Relaxed structures from a DFT study of Ag on Pt's site in free-standing monolayer 1T-PtS2

They can include metastable forms and reference structures, such as a clean host or a free molecule. Learned potentials proposed many of the starting structures, and made any amorphous part.

A slab (AgPt24S50, charge +2, net moment 1 μB), relaxed in r2SCAN+rVV10:
75
Lattice="17.6178 0 0 -8.8089 15.2574 0 0 0 18" pbc="T T F"
S 1.805 1.043 7.734
S 15.812 1.043 7.737
S -0.001 4.075 7.74
S -1.765 7.117 7.743
S 1.764 7.117 7.743
S -3.53 10.174 7.743
S 3.53 10.174 7.746
S -5.283 13.221 7.743
S -1.765 13.23 7.745
S 1.765 13.229 7.747
S 5.282 13.222 7.746
S 8.808 13.17 7.736
S 5.284 1.023 7.764
S 8.809 1.018 7.764
S 12.334 1.022 7.766
S 3.527 4.068 7.763
S 7.043 4.068 7.771
S 10.573 4.068 7.77
S 14.089 4.069 7.764
S 5.285 7.121 7.764
S 8.808 7.121 7.771
S 12.332 7.121 7.76
S 0 10.174 7.79
S 7.05 10.169 7.768
S 10.566 10.169 7.765
Ag 0 0 8.997
Pt 3.533 0 9.001
Pt 7.046 0.001 9.005
Pt 10.571 0.001 9.006
Pt 14.084 0 9.003
Pt 8.808 3.044 9.025
Pt -1.768 3.063 9
Pt 1.766 3.062 8.999
Pt 5.285 3.052 9.013
Pt 12.331 3.052 9.013
Pt -3.525 6.106 9.004
Pt 0 6.105 8.993
Pt 3.523 6.105 9.005
Pt 7.039 6.105 9.028
Pt 10.578 6.106 9.027
Pt -5.286 9.153 9.003
Pt -1.77 9.153 8.982
Pt 1.77 9.152 8.984
Pt 5.284 9.153 9.006
Pt 8.809 9.153 9.014
Pt -7.042 12.196 9.002
Pt -3.524 12.206 8.994
Pt 0 12.215 8.986
Pt 3.523 12.207 8.997
Pt 7.042 12.196 9.004
S -1.758 5.089 10.239
S 1.756 5.087 10.24
S 8.809 5.084 10.221
S -3.525 8.137 10.247
S -0.001 8.136 10.238
S 3.523 8.136 10.249
S -5.283 11.191 10.242
S -1.767 11.191 10.24
S 1.765 11.19 10.241
S 5.282 11.192 10.246
S -3.528 14.237 10.241
S -0.001 14.24 10.247
S 3.526 14.237 10.245
S 3.523 2.036 10.26
S 7.042 2.029 10.264
S 10.574 2.03 10.265
S 14.093 2.037 10.261
S 0 2.082 10.259
S 5.277 5.084 10.265
S 12.339 5.084 10.265
S 7.045 8.142 10.266
S 10.573 8.142 10.264
S 8.809 11.185 10.262
S -7.005 14.215 10.263
S 7.007 14.216 10.264

A slab (AgPt24S50, charge +1), relaxed in r2SCAN+rVV10:
75
Lattice="17.6178 0 0 -8.8089 15.2574 0 0 0 18" pbc="T T F"
S 1.805 1.042 7.737
S 15.814 1.042 7.736
S 7.045 4.068 7.746
S 10.572 4.068 7.746
S 8.809 7.122 7.746
S -5.276 13.218 7.75
S 5.275 13.218 7.748
S 8.809 13.174 7.736
S 5.284 1.016 7.755
S 8.808 1.011 7.753
S 12.334 1.016 7.754
S 0 4.08 7.75
S 3.522 4.069 7.755
S 14.096 4.068 7.754
S -1.76 7.125 7.76
S 1.76 7.125 7.761
S 5.28 7.123 7.754
S 12.337 7.123 7.753
S -3.518 10.172 7.761
S 0 10.172 7.767
S 3.518 10.171 7.76
S 7.047 10.173 7.753
S 10.572 10.174 7.754
S -1.759 13.219 7.761
S 1.758 13.219 7.76
Ag 0 0 9
Pt 3.536 0 9.001
Pt 7.049 0 9.001
Pt 10.568 0 9
Pt 14.081 0 9
Pt -1.768 3.063 9.001
Pt 1.769 3.063 9.001
Pt 5.29 3.055 8.997
Pt 8.808 3.052 8.991
Pt 12.327 3.054 8.996
Pt -3.525 6.105 9
Pt 0 6.109 9.005
Pt 3.524 6.105 9.001
Pt 7.047 6.103 8.991
Pt 10.57 6.103 8.991
Pt 8.809 9.149 8.996
Pt -5.284 9.153 9.001
Pt -1.761 9.155 9.011
Pt 1.761 9.155 9.011
Pt 5.284 9.153 9.001
Pt -7.041 12.195 9
Pt -3.519 12.203 9.006
Pt 0 12.206 9.011
Pt 3.518 12.204 9.004
Pt 7.041 12.195 8.998
S 7.05 2.039 10.242
S 10.568 2.039 10.241
S -1.763 5.085 10.247
S 1.762 5.084 10.247
S 5.29 5.086 10.242
S 8.809 5.086 10.235
S 12.327 5.086 10.241
S -3.529 8.134 10.248
S 3.529 8.135 10.249
S 7.049 8.133 10.241
S 10.568 8.133 10.241
S -5.287 11.189 10.247
S 5.288 11.19 10.245
S -3.525 14.242 10.247
S 0 14.247 10.248
S 3.525 14.242 10.246
S 3.533 2.04 10.252
S 14.084 2.04 10.251
S 0 2.083 10.264
S 0 8.136 10.256
S -1.763 11.19 10.257
S 1.764 11.19 10.256
S 8.809 11.178 10.25
S -7.005 14.216 10.264
S 7.004 14.216 10.263

A slab (AgPt24S50, charge +1, net moment 2 μB), relaxed in r2SCAN+rVV10:
75
Lattice="17.6178 0 0 -8.8089 15.2574 0 0 0 18" pbc="T T F"
S 15.606 1.161 7.541
S 12.297 1.021 7.711
S 0.018 4.073 7.714
S 10.552 4.08 7.742
S 14.072 4.098 7.711
S -1.764 7.128 7.746
S 1.755 13.221 7.747
S 5.291 13.205 7.716
S 1.812 1.008 7.771
S 5.257 1.008 7.79
S 8.798 1.014 7.758
S 3.527 4.061 7.766
S 7.035 4.064 7.765
S 1.765 7.123 7.751
S 5.285 7.121 7.762
S 8.807 7.132 7.766
S 12.33 7.132 7.758
S -3.523 10.182 7.776
S -0.001 10.173 7.761
S 3.523 10.168 7.752
S 7.056 10.173 7.767
S 10.565 10.2 7.791
S -5.278 13.219 7.811
S -1.77 13.218 7.776
S 8.841 13.182 7.772
Pt 14.092 0.016 8.923
Pt 15.841 3.045 8.922
Ag 0 0 8.999
Pt 7.048 0.001 9.014
Pt 10.57 -0.001 8.992
Pt 1.767 3.06 8.999
Pt 5.283 3.051 9.022
Pt 8.804 3.052 9
Pt 12.321 3.058 8.962
Pt -3.523 6.104 8.991
Pt 0.001 6.101 8.982
Pt 3.524 6.103 9.002
Pt 7.045 6.104 9.007
Pt 10.568 6.106 9
Pt -5.285 9.153 9.015
Pt -1.759 9.152 9.007
Pt 1.764 9.154 9
Pt 5.285 9.155 9.003
Pt 8.808 9.156 9.023
Pt -3.512 12.2 9.043
Pt 0.004 12.206 9.007
Pt 3.526 12.207 8.983
Pt 7.043 12.198 9.001
Pt -7.032 12.212 9.08
Pt -5.284 15.242 9.079
S 10.579 2.04 10.23
S 14.088 2.038 10.192
S -0.032 2.073 10.227
S -1.755 5.056 10.213
S 1.753 5.083 10.236
S 8.81 5.085 10.247
S 12.332 5.076 10.231
S -3.521 8.126 10.249
S 0.002 8.125 10.241
S 3.525 8.137 10.244
S 1.774 11.194 10.242
S 5.283 11.198 10.237
S 0.011 14.245 10.249
S 3.553 14.25 10.214
S 6.998 14.25 10.228
S 7.053 2.037 10.259
S 3.516 2.053 10.286
S 5.285 5.089 10.253
S 7.044 8.135 10.255
S 10.572 8.131 10.26
S -5.265 11.161 10.294
S -1.743 11.179 10.266
S 8.79 11.186 10.288
S -3.489 14.237 10.293
S -6.801 14.098 10.459

A slab (AgPt24S50, net moment 1 μB), relaxed in r2SCAN+rVV10:
75
Lattice="17.6178 0 0 -8.8089 15.2574 0 0 0 18" pbc="T T F"
S 15.689 1.114 7.625
S 12.309 1.022 7.737
S 0.003 4.073 7.74
S 10.557 4.076 7.745
S 14.078 4.087 7.736
S 5.284 13.218 7.741
S 1.821 1.01 7.763
S 5.288 1.02 7.762
S 8.805 1.02 7.751
S 3.526 4.062 7.76
S 7.042 4.071 7.758
S -1.764 7.123 7.752
S 1.765 7.12 7.75
S 5.285 7.121 7.758
S 8.805 7.124 7.758
S 12.328 7.122 7.752
S -3.52 10.171 7.766
S 0.003 10.17 7.756
S 3.526 10.169 7.751
S 7.054 10.173 7.762
S 10.57 10.168 7.763
S -5.271 13.214 7.785
S -1.759 13.22 7.766
S 1.759 13.223 7.753
S 8.844 13.175 7.764
Ag 0 0 8.998
Pt 10.566 0.001 8.996
Pt 14.075 0.011 8.97
Pt 1.765 3.056 8.999
Pt 5.287 3.051 9.009
Pt 8.805 3.054 8.998
Pt 12.32 3.059 8.982
Pt 15.837 3.064 8.969
Pt -3.527 6.107 8.996
Pt 0 6.104 8.992
Pt 3.523 6.101 9.001
Pt 7.045 6.104 9.004
Pt 10.567 6.105 8.999
Pt -5.281 9.15 9.008
Pt -1.757 9.152 9.005
Pt 1.765 9.153 8.999
Pt 5.287 9.156 9.001
Pt 8.81 9.153 9.01
Pt -7.027 12.193 9.033
Pt -3.511 12.199 9.022
Pt 0.005 12.203 9.005
Pt 3.523 12.206 8.993
Pt 7.045 12.202 9.001
Pt -5.265 15.246 9.032
Pt -1.756 15.256 9.007
S 10.569 2.037 10.237
S 14.081 2.043 10.217
S -0.034 2.08 10.234
S -1.759 5.089 10.24
S 1.756 5.083 10.239
S 8.807 5.087 10.247
S 12.329 5.086 10.238
S 0.006 8.133 10.244
S 3.525 8.136 10.244
S 1.769 11.187 10.245
S 5.284 11.195 10.241
S 3.522 14.238 10.241
S 6.991 14.248 10.236
S 3.525 2.04 10.26
S 7.05 2.034 10.25
S 5.284 5.088 10.251
S -3.518 8.135 10.252
S 7.045 8.137 10.252
S 10.573 8.134 10.251
S -5.269 11.171 10.267
S -1.748 11.181 10.258
S 8.806 11.184 10.262
S -3.5 14.236 10.266
S 0.004 14.237 10.252
S -6.882 14.145 10.375

A slab (AgPt24S50, net moment 3 μB), relaxed in r2SCAN+rVV10:
75
Lattice="17.6178 0 0 -8.8089 15.2574 0 0 0 18" pbc="T T F"
S 15.716 1.112 7.629
S 12.337 1.012 7.745
S 1.88 1.115 7.683
S 0.015 4.092 7.726
S 3.549 4.087 7.745
S 14.085 4.084 7.733
S -1.768 7.133 7.748
S 8.794 13.086 7.719
S 5.296 13.199 7.749
S 5.269 1.014 7.773
S 8.808 1.015 7.76
S 7.054 4.061 7.764
S 10.572 4.063 7.76
S 1.768 7.133 7.753
S 5.296 7.115 7.755
S 8.814 7.113 7.766
S 12.327 7.122 7.758
S 7.05 10.148 7.763
S -3.535 10.181 7.764
S -0.005 10.179 7.751
S 3.524 10.169 7.76
S 10.561 10.176 7.779
S -5.311 13.226 7.782
S -1.775 13.228 7.761
S 1.761 13.224 7.751
Ag 0.001 -0.001 8.997
Pt 3.491 0.007 9.029
Pt 7.041 0.002 9.008
Pt 8.815 3.046 9.01
Pt 12.344 3.046 8.99
Pt -1.75 3.056 8.955
Pt 1.778 3.088 8.983
Pt 5.286 3.054 9.007
Pt -3.521 6.106 8.996
Pt 0.001 6.116 8.988
Pt 3.527 6.113 9.001
Pt 7.051 6.096 9.007
Pt 10.575 6.095 9.008
Pt 5.281 9.144 9.007
Pt 8.807 9.141 9.018
Pt -1.767 9.162 8.999
Pt 1.757 9.161 9.001
Pt 12.329 9.152 9.011
Pt -3.535 12.211 9.015
Pt -0.004 12.212 8.998
Pt 3.524 12.203 9
Pt 7.032 12.169 9.02
Pt 10.559 12.202 9.047
Pt 1.771 15.255 8.999
Pt 5.321 15.25 8.974
S 10.586 2.03 10.246
S 14.122 2.031 10.221
S -1.753 5.081 10.226
S 1.757 5.107 10.243
S 5.284 5.088 10.249
S 12.344 5.076 10.243
S -3.519 8.136 10.25
S -0.006 8.144 10.242
S -1.763 11.195 10.247
S 1.756 11.197 10.244
S 0.004 14.243 10.247
S 3.543 14.244 10.233
S 7.049 2.033 10.256
S 3.513 2.057 10.255
S 0.015 2.167 10.279
S 8.814 5.078 10.257
S 3.512 8.142 10.254
S 7.041 8.125 10.255
S 10.576 8.126 10.259
S -5.278 11.176 10.271
S 5.262 11.171 10.262
S 8.794 11.166 10.278
S 6.934 14.144 10.318
S -3.527 14.246 10.26
S -6.908 14.147 10.371

A slab (AgPt24S50, charge +1), relaxed in HSE06:
75
Lattice="17.6268 0 0 -8.8134 15.2653 0 0 0 18" pbc="T T F"
S 1.801 1.04 7.758
S 5.287 1.015 7.777
S 8.813 1.01 7.777
S 12.34 1.015 7.776
S 15.826 1.04 7.758
S 0 4.083 7.772
S 3.523 4.072 7.776
S 7.049 4.07 7.767
S 10.578 4.07 7.767
S 14.104 4.071 7.776
S -1.76 7.13 7.785
S 1.76 7.13 7.786
S 5.282 7.128 7.777
S 8.813 7.125 7.767
S 12.345 7.127 7.776
S -3.519 10.177 7.786
S 0 10.177 7.795
S 3.519 10.177 7.787
S 7.049 10.178 7.777
S 10.578 10.179 7.777
S -5.277 13.224 7.772
S -1.759 13.224 7.786
S 1.76 13.224 7.787
S 5.278 13.223 7.773
S 8.814 13.186 7.759
Ag 0 0 8.998
Pt 3.539 0 9.001
Pt 7.053 0 9.004
Pt 10.574 0 9.004
Pt 14.088 0 9.002
Pt -1.769 3.065 9.001
Pt 1.77 3.065 9
Pt 5.293 3.056 8.997
Pt 8.813 3.054 8.992
Pt 12.334 3.056 8.996
Pt -3.527 6.108 9.003
Pt 0 6.112 9.009
Pt 3.527 6.108 9.004
Pt 7.051 6.106 8.993
Pt 10.576 6.106 8.992
Pt -5.287 9.157 9.003
Pt -1.762 9.16 9.016
Pt 1.762 9.16 9.017
Pt 5.287 9.157 9.005
Pt 8.814 9.153 8.998
Pt -7.044 12.2 9.001
Pt -3.52 12.209 9.01
Pt 0 12.212 9.017
Pt 3.52 12.209 9.011
Pt 7.044 12.2 9.002
S 3.535 2.041 10.231
S 7.053 2.041 10.222
S 10.574 2.041 10.221
S 14.092 2.041 10.231
S 0 2.078 10.241
S -1.764 5.085 10.228
S 1.764 5.085 10.228
S 5.294 5.088 10.222
S 8.814 5.088 10.214
S 12.333 5.088 10.221
S -3.532 8.138 10.231
S 0 8.139 10.241
S 3.531 8.138 10.232
S 7.054 8.136 10.223
S 10.573 8.136 10.222
S -5.292 11.195 10.229
S -1.765 11.196 10.241
S 1.765 11.196 10.242
S 5.292 11.195 10.23
S 8.814 11.183 10.232
S -7.014 14.227 10.241
S 7.015 14.226 10.242
S -3.528 14.251 10.229
S 0 14.255 10.232
S 3.528 14.251 10.23

A slab (AgPt24S50, charge -1), relaxed in r2SCAN+rVV10:
75
Lattice="17.6178 0 0 -8.8089 15.2574 0 0 0 18" pbc="T T F"
S 15.544 1.197 7.509
S 8.806 1.032 7.743
S 12.292 1.025 7.721
S 0.004 4.066 7.731
S 10.544 4.085 7.742
S 14.067 4.1 7.72
S -1.769 7.122 7.746
S 1.77 7.115 7.74
S 12.318 7.116 7.744
S 0.005 10.169 7.745
S 3.532 10.167 7.74
S 1.757 13.228 7.746
S 5.289 13.221 7.732
S 1.829 0.981 7.793
S 5.292 1.026 7.764
S 3.528 4.056 7.767
S 7.037 4.075 7.768
S 5.287 7.119 7.762
S 8.799 7.127 7.769
S -3.521 10.171 7.773
S 7.06 10.174 7.768
S 10.566 10.163 7.765
S -5.267 13.212 7.816
S -1.76 13.221 7.773
S 8.873 13.184 7.794
Pt 14.066 0.021 8.942
Pt 15.824 3.066 8.942
Pt 10.561 0.003 8.992
Ag 17.615 0.002 8.994
Pt 1.759 3.045 8.999
Pt 5.283 3.049 9.021
Pt 8.801 3.056 9.002
Pt 12.315 3.062 8.965
Pt -0.001 6.099 8.98
Pt 3.521 6.097 9
Pt 7.042 6.106 9.015
Pt 10.563 6.108 9.002
Pt 14.087 6.11 8.992
Pt -5.278 9.148 9.011
Pt -1.754 9.15 9
Pt 1.768 9.151 8.987
Pt 5.288 9.16 9.001
Pt 8.81 9.159 9.022
Pt -3.506 12.196 9.038
Pt 0.008 12.201 9
Pt 3.527 12.209 8.981
Pt 7.051 12.212 9
Pt -1.752 15.254 9.011
Pt -7.015 12.192 9.06
Pt -5.257 15.237 9.059
S 10.569 2.036 10.23
S 14.076 2.045 10.186
S -0.063 2.071 10.204
S -1.756 5.094 10.237
S 1.749 5.082 10.232
S 12.33 5.086 10.23
S 0.011 8.13 10.233
S 3.522 8.138 10.239
S 1.773 11.183 10.234
S 5.282 11.202 10.233
S 3.519 14.231 10.237
S 6.983 14.276 10.206
S 3.519 2.037 10.269
S 7.052 2.029 10.256
S 5.277 5.09 10.261
S 8.804 5.089 10.257
S -3.509 8.142 10.259
S 7.039 8.142 10.262
S 10.578 8.136 10.256
S -5.259 11.16 10.282
S -1.734 11.173 10.261
S 8.805 11.192 10.27
S -3.484 14.233 10.282
S 0.004 14.226 10.259
S -6.737 14.062 10.491

A slab (AgPt24S50, charge -1, net moment 2 μB), relaxed in r2SCAN+rVV10:
75
Lattice="17.6178 0 0 -8.8089 15.2574 0 0 0 18" pbc="T T F"
S 8.808 1.026 7.749
S 12.319 1.026 7.748
S 1.878 1.084 7.702
S 15.741 1.085 7.701
S 14.08 4.076 7.749
S 5.293 7.115 7.75
S 12.325 7.116 7.749
S 0 10.172 7.749
S 7.049 10.154 7.748
S 10.57 10.155 7.749
S 8.81 13.088 7.7
S 5.299 1.026 7.75
S 0.001 4.076 7.762
S 3.539 4.076 7.75
S 7.052 4.071 7.757
S 10.565 4.072 7.756
S -1.766 7.121 7.754
S 1.766 7.121 7.754
S 8.809 7.114 7.756
S -3.525 10.168 7.754
S 3.525 10.168 7.753
S -5.279 13.22 7.761
S -1.759 13.226 7.754
S 1.759 13.227 7.753
S 5.28 13.22 7.758
Ag 0 0 9.001
Pt 3.541 0 9.001
Pt 7.052 0 9.001
Pt 10.566 0 9
Pt 14.077 0 8.999
Pt -1.771 3.067 9.001
Pt 1.771 3.067 9.001
Pt 5.289 3.054 9.001
Pt 8.809 3.052 9.003
Pt 12.328 3.054 9
Pt -3.526 6.107 9
Pt 0 6.108 9.001
Pt 3.526 6.107 9.001
Pt 7.048 6.102 9.004
Pt 10.57 6.102 9.003
Pt 8.809 9.149 9
Pt -5.283 9.15 9
Pt -1.761 9.155 8.998
Pt 1.761 9.155 8.998
Pt 5.283 9.151 9
Pt -7.038 12.19 9
Pt -3.519 12.203 9.001
Pt 0 12.205 8.998
Pt 3.52 12.204 8.999
Pt 7.039 12.19 8.998
S 3.529 2.037 10.241
S 7.05 2.031 10.248
S 10.569 2.031 10.247
S 14.089 2.037 10.239
S 5.284 5.09 10.248
S 12.334 5.089 10.247
S 0 8.144 10.245
S 7.043 8.137 10.247
S 10.575 8.137 10.247
S -1.756 11.186 10.246
S 1.758 11.187 10.245
S 5.272 11.182 10.249
S 8.809 11.182 10.239
S 3.51 14.232 10.25
S 0 2.169 10.3
S -1.761 5.103 10.251
S 1.761 5.103 10.252
S 8.809 5.085 10.253
S -3.516 8.142 10.252
S 3.517 8.142 10.252
S -5.27 11.181 10.252
S -6.931 14.172 10.3
S -3.51 14.231 10.252
S 0.001 14.232 10.252
S 6.931 14.173 10.298

A slab (AgPt24S50, charge -1, net moment 2 μB), relaxed in HSE06:
75
Lattice="17.6268 0 0 -8.8134 15.2653 0 0 0 18" pbc="T T F"
S 1.885 1.088 7.722
S 15.741 1.089 7.722
S 8.814 13.088 7.722
S 5.306 1.03 7.77
S 8.813 1.028 7.772
S 12.321 1.03 7.77
S 0 4.078 7.781
S 3.545 4.081 7.77
S 7.058 4.075 7.78
S 10.569 4.075 7.78
S 14.082 4.081 7.77
S -1.768 7.124 7.77
S 1.768 7.124 7.771
S 5.297 7.119 7.772
S 8.814 7.116 7.78
S 12.33 7.119 7.772
S -3.528 10.172 7.77
S 0 10.177 7.763
S 3.528 10.172 7.77
S 7.052 10.155 7.77
S 10.575 10.155 7.77
S -5.282 13.226 7.781
S -1.76 13.234 7.77
S 1.76 13.235 7.77
S 5.282 13.226 7.781
Ag 0 0 9
Pt 3.548 0 9
Pt 7.056 0 9
Pt 10.571 0 9
Pt 14.079 0 9
Pt -1.774 3.072 9
Pt 1.774 3.072 9
Pt 5.293 3.056 9.002
Pt 8.813 3.054 9.007
Pt 12.334 3.056 9.003
Pt -3.528 6.11 9
Pt 0 6.112 8.998
Pt 3.528 6.11 9
Pt 7.052 6.105 9.007
Pt 10.575 6.105 9.007
Pt -5.285 9.155 9
Pt -1.762 9.16 8.993
Pt 1.762 9.16 8.993
Pt 5.286 9.155 9
Pt 8.814 9.153 9.002
Pt -7.039 12.193 9
Pt -3.52 12.209 8.998
Pt 0 12.211 8.993
Pt 3.52 12.209 8.998
Pt 7.04 12.193 9
S 3.532 2.039 10.22
S 7.053 2.031 10.23
S 10.574 2.031 10.23
S 14.095 2.039 10.219
S -1.761 5.11 10.23
S 1.761 5.11 10.23
S 5.285 5.093 10.23
S 8.813 5.088 10.237
S 12.342 5.093 10.23
S -3.516 8.147 10.229
S 0 8.149 10.221
S 3.516 8.147 10.229
S 7.046 8.142 10.23
S 10.581 8.142 10.23
S -5.268 11.185 10.23
S -1.756 11.191 10.22
S 1.756 11.191 10.22
S 5.269 11.185 10.23
S 8.814 11.187 10.219
S -3.507 14.236 10.23
S 0 14.237 10.229
S 3.507 14.236 10.23
S 0 2.177 10.278
S -6.928 14.177 10.278
S 6.928 14.177 10.278

A slab (AgPt24S50, charge -1), relaxed in HSE06:
75
Lattice="17.6268 0 0 -8.8134 15.2653 0 0 0 18" pbc="T T F"
S 15.718 1.153 7.678
S 8.854 13.018 7.663
S 5.289 13.231 7.749
S 1.79 1.037 7.824
S 5.287 1.029 7.788
S 8.81 1.026 7.776
S 12.319 1.031 7.763
S 0.003 4.083 7.798
S 3.536 4.065 7.787
S 7.045 4.067 7.791
S 10.561 4.072 7.777
S 14.075 4.093 7.762
S -1.766 7.127 7.777
S 1.767 7.123 7.774
S 5.294 7.116 7.775
S 8.808 7.108 7.776
S 12.325 7.115 7.764
S 10.583 10.142 7.76
S -3.525 10.172 7.776
S 0.003 10.179 7.762
S 3.532 10.171 7.76
S 7.051 10.151 7.761
S -5.277 13.226 7.794
S -1.762 13.235 7.773
S 1.761 13.238 7.759
Ag 0 0 9
Pt 10.575 0.002 8.995
Pt 14.088 0.013 8.968
Pt -1.78 3.085 9.003
Pt 1.759 3.074 9.034
Pt 5.285 3.051 9.023
Pt 8.809 3.051 9.011
Pt 12.33 3.059 8.994
Pt -3.531 6.117 9
Pt -0.001 6.118 9.008
Pt 3.525 6.109 9.006
Pt 7.047 6.102 9.01
Pt 10.571 6.103 9.003
Pt -5.282 9.148 9
Pt 8.814 9.147 8.992
Pt -1.758 9.162 8.997
Pt 1.766 9.163 8.99
Pt 5.289 9.157 8.995
Pt -7.033 12.18 8.997
Pt -3.517 12.206 9.006
Pt 0.005 12.214 8.99
Pt 3.529 12.214 8.977
Pt 7.055 12.192 8.966
Pt -5.275 15.253 9.032
Pt -1.762 15.264 9.005
S 7.052 2.027 10.241
S 10.575 2.031 10.227
S 14.091 2.039 10.206
S -1.77 5.124 10.24
S 1.762 5.114 10.239
S 5.282 5.094 10.241
S 8.81 5.086 10.238
S 12.339 5.093 10.225
S -3.511 8.15 10.236
S 3.52 8.149 10.226
S 7.047 8.143 10.226
S 10.58 8.138 10.224
S 0.006 8.158 10.225
S -5.262 11.172 10.239
S -1.747 11.193 10.224
S 1.768 11.198 10.21
S 5.278 11.2 10.213
S 8.811 11.182 10.202
S -3.506 14.234 10.237
S 0.003 14.239 10.225
S 3.526 14.236 10.212
S 7.024 14.229 10.176
S 3.524 2.034 10.251
S -0.04 2.248 10.337
S -6.904 14.112 10.322

A slab (AgPt24S50, charge -2, net moment 1 μB), relaxed in r2SCAN+rVV10:
75
Lattice="17.6178 0 0 -8.8089 15.2574 0 0 0 18" pbc="T T F"
S 15.592 1.169 7.572
S 1.884 1.048 7.732
S 8.808 1.038 7.738
S 12.302 1.031 7.727
S 0.002 4.067 7.746
S 10.551 4.08 7.749
S 14.067 4.088 7.727
S -1.771 7.12 7.745
S 1.771 7.116 7.742
S 5.297 7.114 7.749
S 12.313 7.111 7.738
S 0.003 10.17 7.735
S 3.533 10.166 7.742
S 8.842 13.101 7.733
S 1.758 13.231 7.745
S 5.288 13.222 7.747
S 5.298 1.029 7.754
S 3.539 4.065 7.754
S 7.045 4.074 7.764
S 8.803 7.119 7.765
S -3.526 10.168 7.761
S 7.058 10.161 7.756
S 10.566 10.155 7.755
S -5.275 13.217 7.795
S -1.759 13.227 7.761
Ag -0.001 0 8.998
Pt 10.56 0.002 8.993
Pt 14.069 0.012 8.966
Pt 5.284 3.05 9.012
Pt 1.763 3.054 8.998
Pt 8.804 3.055 9.005
Pt 12.322 3.058 8.98
Pt 15.833 3.068 8.965
Pt -0.001 6.101 8.985
Pt 3.524 6.104 8.998
Pt 7.044 6.104 9.012
Pt 10.565 6.105 9.005
Pt 14.087 6.112 8.993
Pt -5.278 9.146 9.005
Pt -1.756 9.152 8.992
Pt 1.765 9.153 8.985
Pt 5.285 9.153 8.999
Pt 8.81 9.156 9.013
Pt -7.024 12.19 9.034
Pt -3.513 12.2 9.018
Pt 0.005 12.202 8.992
Pt 3.525 12.207 8.986
Pt 7.046 12.203 9
Pt -5.26 15.246 9.033
Pt -1.75 15.256 9.005
S 10.568 2.03 10.237
S 14.084 2.04 10.204
S -1.757 5.103 10.243
S 1.751 5.096 10.242
S 12.335 5.09 10.237
S 0.006 8.138 10.232
S 3.512 8.144 10.248
S -1.742 11.177 10.248
S 1.764 11.183 10.233
S 5.271 11.192 10.243
S 3.512 14.228 10.244
S 3.521 2.036 10.251
S 7.052 2.026 10.253
S -0.033 2.156 10.265
S 5.277 5.092 10.255
S 8.806 5.087 10.262
S -3.504 8.147 10.26
S 7.038 8.141 10.256
S 10.58 8.137 10.253
S -5.258 11.169 10.271
S 8.807 11.19 10.253
S -3.493 14.227 10.271
S 0.002 14.219 10.26
S 6.926 14.209 10.267
S -6.782 14.088 10.428

A slab (AgPt24S50, charge -2, net moment 1 μB), relaxed in HSE06:
75
Lattice="17.6268 0 0 -8.8134 15.2653 0 0 0 18" pbc="T T F"
S 15.559 1.194 7.563
S 12.293 1.035 7.744
S 14.063 4.102 7.744
S 1.898 1.049 7.763
S 5.309 1.034 7.781
S 8.81 1.04 7.765
S 0.004 4.072 7.764
S 3.548 4.072 7.78
S 7.05 4.078 7.792
S 10.55 4.086 7.772
S -1.773 7.124 7.764
S 1.774 7.119 7.761
S 5.301 7.117 7.777
S 8.807 7.122 7.793
S 12.318 7.116 7.765
S -3.528 10.174 7.785
S 0.003 10.175 7.756
S 3.535 10.169 7.761
S 7.062 10.158 7.78
S 10.572 10.152 7.782
S 8.853 13.1 7.765
S -5.274 13.222 7.831
S -1.761 13.234 7.785
S 1.757 13.238 7.764
S 5.289 13.226 7.765
Ag -0.002 0 8.993
Pt 10.565 0.002 8.994
Pt 14.064 0.015 8.955
Pt 1.766 3.058 9
Pt 5.289 3.053 9.02
Pt 8.808 3.057 9.011
Pt 12.324 3.062 8.977
Pt 15.833 3.077 8.954
Pt 0 6.106 8.983
Pt 3.526 6.107 9.002
Pt 7.048 6.108 9.02
Pt 10.57 6.109 9.011
Pt 14.094 6.115 8.995
Pt -5.28 9.15 9.01
Pt -1.756 9.156 8.994
Pt 1.766 9.157 8.984
Pt 5.288 9.158 9.002
Pt 8.814 9.159 9.02
Pt -7.019 12.188 9.048
Pt -3.511 12.204 9.027
Pt 0.006 12.208 8.994
Pt 3.525 12.212 8.984
Pt 7.047 12.207 9.001
Pt -5.251 15.251 9.047
Pt -1.751 15.263 9.01
S 3.524 2.039 10.237
S 7.056 2.027 10.241
S 10.575 2.031 10.22
S 14.089 2.043 10.172
S -0.04 2.162 10.232
S -1.758 5.113 10.222
S 1.752 5.106 10.222
S 5.278 5.096 10.243
S 8.811 5.09 10.249
S 12.342 5.091 10.22
S -3.505 8.15 10.24
S 0.007 8.143 10.212
S 3.513 8.148 10.227
S 7.04 8.146 10.243
S 10.586 8.141 10.241
S -1.736 11.179 10.233
S 1.764 11.187 10.212
S 5.266 11.195 10.223
S 8.809 11.194 10.238
S 0.003 14.225 10.24
S 3.506 14.231 10.222
S 6.918 14.218 10.236
S -5.251 11.165 10.26
S -3.481 14.231 10.26
S -6.748 14.074 10.437
